Relaxed structures: P4/mbm YB4(100) on R3m MoS2(0001)

2 cells of YB4(100) on 7 of MoS2(0001), with [001] along [41-50]; the film is strained by +4.7% and +2.6% in the plane and −1.4% along its normal. The learned potential PET-MAD placed the film on the substrate, for up to three pairs of terminations. DFT then relaxed up to 6 Å on each side of the interface, with the rest of the substrate held and the rest of the film rigid, and the same atoms of each slab alone.

The interface (64 B, 28 Mo, 56 S and 16 Y atoms), relaxed in r2SCAN+rVV10:
164
Lattice="-1.5888 8.2555 0 -6.3551 -5.5037 0 0 0 50.4" pbc="T T F"
S -6.357 -1.825 6.954
S -3.18 -1.825 6.954
S -4.768 0.927 6.954
S -1.591 0.926 6.954
S -6.357 3.678 6.954
S -3.18 3.678 6.954
S -1.591 6.43 6.954
Mo -4.769 -2.743 8.509
Mo -6.358 0.008 8.509
Mo -3.18 0.008 8.509
Mo -0.003 0.009 8.509
Mo -4.769 2.76 8.509
Mo -1.591 2.76 8.509
Mo -3.18 5.512 8.509
S -6.357 -1.824 10.063
S -3.18 -1.824 10.063
S -4.768 0.928 10.063
S -1.591 0.928 10.063
S -6.357 3.679 10.063
S -3.179 3.679 10.063
S -1.591 6.431 10.063
S -4.766 -2.752 13.098
S -6.355 0 13.098
S -3.178 0 13.098
S 0 0 13.098
S -4.766 2.752 13.098
S -1.589 2.752 13.098
S -3.178 5.504 13.098
Mo -6.355 -3.669 14.652
Mo -4.766 -0.917 14.652
Mo -1.589 -0.917 14.652
Mo -6.355 1.835 14.652
Mo -3.178 1.835 14.652
Mo -4.766 4.586 14.652
Mo -1.589 4.586 14.652
S -4.766 -2.752 16.207
S -6.355 0 16.207
S -3.178 0 16.207
S 0 0 16.207
S -4.766 2.752 16.207
S -1.589 2.752 16.207
S -3.178 5.504 16.207
S -6.355 -3.669 19.3
S -4.766 -0.917 19.3
S -1.589 -0.917 19.3
S -6.355 1.835 19.3
S -3.178 1.835 19.3
S -4.766 4.586 19.3
S -1.589 4.586 19.3
Mo -6.355 -1.835 20.854
Mo -3.178 -1.835 20.854
Mo -4.766 0.917 20.854
Mo -1.589 0.917 20.854
Mo -6.355 3.669 20.854
Mo -3.178 3.669 20.854
Mo -1.589 6.421 20.854
S -6.355 -3.669 22.41
S -4.766 -0.917 22.41
S -1.589 -0.917 22.41
S -6.355 1.835 22.41
S -3.178 1.835 22.41
S -4.766 4.586 22.41
S -1.589 4.586 22.41
S -6.325 -1.874 25.404
S -4.803 0.822 25.445
S -1.587 0.837 25.405
S -6.363 3.634 25.426
S -3.204 3.64 25.418
S -1.585 6.323 25.448
S -3.172 -1.951 25.475
Mo -1.565 2.735 26.92
Mo -4.807 -2.803 27.028
Mo -6.414 -0.118 27.014
Mo -3.189 -0.101 26.971
Mo -7.907 2.654 26.966
Mo -4.793 2.678 26.96
Mo -3.135 5.443 27.012
S -1.543 0.876 28.397
S -4.754 0.844 28.549
S -3.197 3.492 28.528
S -6.338 3.609 28.525
S -3.187 -1.895 28.616
S -6.504 -1.928 28.659
S -1.552 6.563 28.855
B -6.898 -2.124 30.539
B -1.452 7.345 30.598
Y -3.144 5.085 30.67
Y -2.564 0.818 30.815
B -6.351 2.196 31.549
B -5.531 -1.914 31.585
B -3.917 -1.575 31.588
B -4.725 2.518 31.557
B -6.248 -5.057 31.717
B -6.568 -3.387 31.709
B -7.019 -0.92 31.775
B -7.345 0.739 31.83
B -1.677 3.112 31.998
B -2.483 7.257 32.064
B -2.532 -1.346 32.434
B -3.347 2.845 32.398
B -6.566 -2.127 33.019
B -7.37 2.044 33.04
Y -5.798 4.439 33.087
Y -5.038 0.343 33.153
B -2.976 -1.423 34.098
Y -1.353 1.03 34.092
B -3.747 2.732 34.089
Y -2.175 5.155 34.085
B -6.207 -2.035 34.709
B -6.994 2.12 34.716
B -4.505 -1.702 35.059
B -5.292 2.434 35.06
B -3.489 -0.246 35.317
B -3.812 1.441 35.316
B -4.283 3.884 35.316
B -4.613 5.563 35.324
B -2.004 -1.228 35.609
B -2.797 2.9 35.612
B -1.11 3.239 35.925
B -1.905 7.367 35.925
Y -5.146 -3.969 36.589
B -3.512 -1.521 36.572
Y -5.94 0.159 36.589
B -4.306 2.607 36.572
Y -2.371 0.845 37.581
B -0.732 3.293 37.595
Y -3.165 4.973 37.581
B -1.526 7.421 37.595
B -3.888 -1.579 38.244
B -4.683 2.549 38.244
B -5.588 -1.91 38.567
B -6.382 2.217 38.567
B -6.273 -5.056 38.845
B -6.593 -3.383 38.844
B -7.067 -0.928 38.845
B -7.387 0.745 38.844
B -1.72 3.109 39.088
B -2.515 7.237 39.088
B -2.615 -1.339 39.432
B -3.41 2.789 39.432
B -6.582 -2.105 40.063
Y -4.91 0.359 40.073
B -7.376 2.022 40.063
Y -5.705 4.487 40.073
B -3.025 -1.421 41.101
Y -1.447 1.025 41.115
B -3.82 2.706 41.101
Y -2.242 5.153 41.115
B -6.22 -2.036 41.758
B -7.015 2.092 41.758
B -4.53 -1.713 41.997
B -5.325 2.415 41.997
B -3.505 -0.247 42.387
B -3.828 1.437 42.387
B -4.299 3.881 42.387
B -4.623 5.565 42.387
B -2.063 -1.236 42.691
B -2.857 2.892 42.691
B -1.201 3.214 42.7
B -1.995 7.341 42.7
Y -5.015 -3.945 43.484
B -3.685 -1.548 43.546
Y -5.809 0.183 43.484
B -4.48 2.579 43.546

The strained slab of P4/mbm YB4(100) alone (64 B and 16 Y atoms), relaxed in r2SCAN+rVV10:
80
Lattice="-1.5888 8.2555 0 -6.3551 -5.5037 0 0 0 26.88" pbc="T T F"
B -0.89 3.197 6.936
B -1.684 7.325 6.936
Y -2.157 0.824 6.992
Y -2.951 4.952 6.992
B -5.621 -1.997 7.833
B -6.416 2.131 7.833
B -3.977 -1.677 7.889
B -4.772 2.451 7.889
B -6.277 -5.136 8.121
B -6.605 -3.444 8.123
B -7.072 -1.009 8.121
B -7.399 0.683 8.123
B -1.72 3.045 8.518
B -2.514 7.173 8.518
B -2.604 -1.395 8.76
B -3.399 2.733 8.76
B -6.589 -2.169 9.416
Y -5.013 0.262 9.404
B -7.383 1.958 9.416
Y -5.807 4.389 9.404
B -2.998 -1.476 10.449
B -3.792 2.652 10.449
Y -1.361 0.975 10.454
Y -2.156 5.102 10.454
B -6.186 -2.083 11.082
B -6.981 2.045 11.082
B -4.503 -1.761 11.432
B -5.297 2.366 11.432
B -3.494 -0.309 11.671
B -3.821 1.377 11.674
B -4.288 3.819 11.671
B -4.615 5.505 11.674
B -2.008 -1.29 11.958
B -2.803 2.837 11.958
B -1.108 3.176 12.284
B -1.902 7.304 12.284
Y -5.143 -4.032 12.947
B -3.509 -1.584 12.93
Y -5.937 0.096 12.947
B -4.304 2.544 12.93
Y -2.368 0.782 13.94
Y -3.163 4.91 13.94
B -0.729 3.23 13.953
B -1.523 7.358 13.953
B -3.886 -1.642 14.602
B -4.68 2.486 14.602
B -5.585 -1.973 14.925
B -6.379 2.154 14.925
B -6.27 -5.119 15.204
B -6.59 -3.446 15.203
B -7.064 -0.991 15.204
B -7.384 0.682 15.203
B -1.718 3.046 15.447
B -2.512 7.173 15.447
B -2.613 -1.402 15.791
B -3.407 2.726 15.791
B -6.579 -2.169 16.421
Y -4.907 0.296 16.431
B -7.373 1.959 16.421
Y -5.702 4.424 16.431
B -3.022 -1.485 17.459
Y -1.444 0.962 17.473
B -3.817 2.643 17.459
Y -2.239 5.09 17.473
B -6.218 -2.099 18.116
B -7.012 2.029 18.116
B -4.527 -1.776 18.355
B -5.322 2.352 18.355
B -3.502 -0.31 18.746
B -3.826 1.374 18.745
B -4.296 3.818 18.746
B -4.62 5.502 18.745
B -2.06 -1.299 19.049
B -2.854 2.829 19.049
B -1.198 3.151 19.058
B -1.992 7.278 19.058
Y -5.012 -4.008 19.842
Y -5.806 0.12 19.842
B -3.683 -1.612 19.904
B -4.477 2.516 19.904
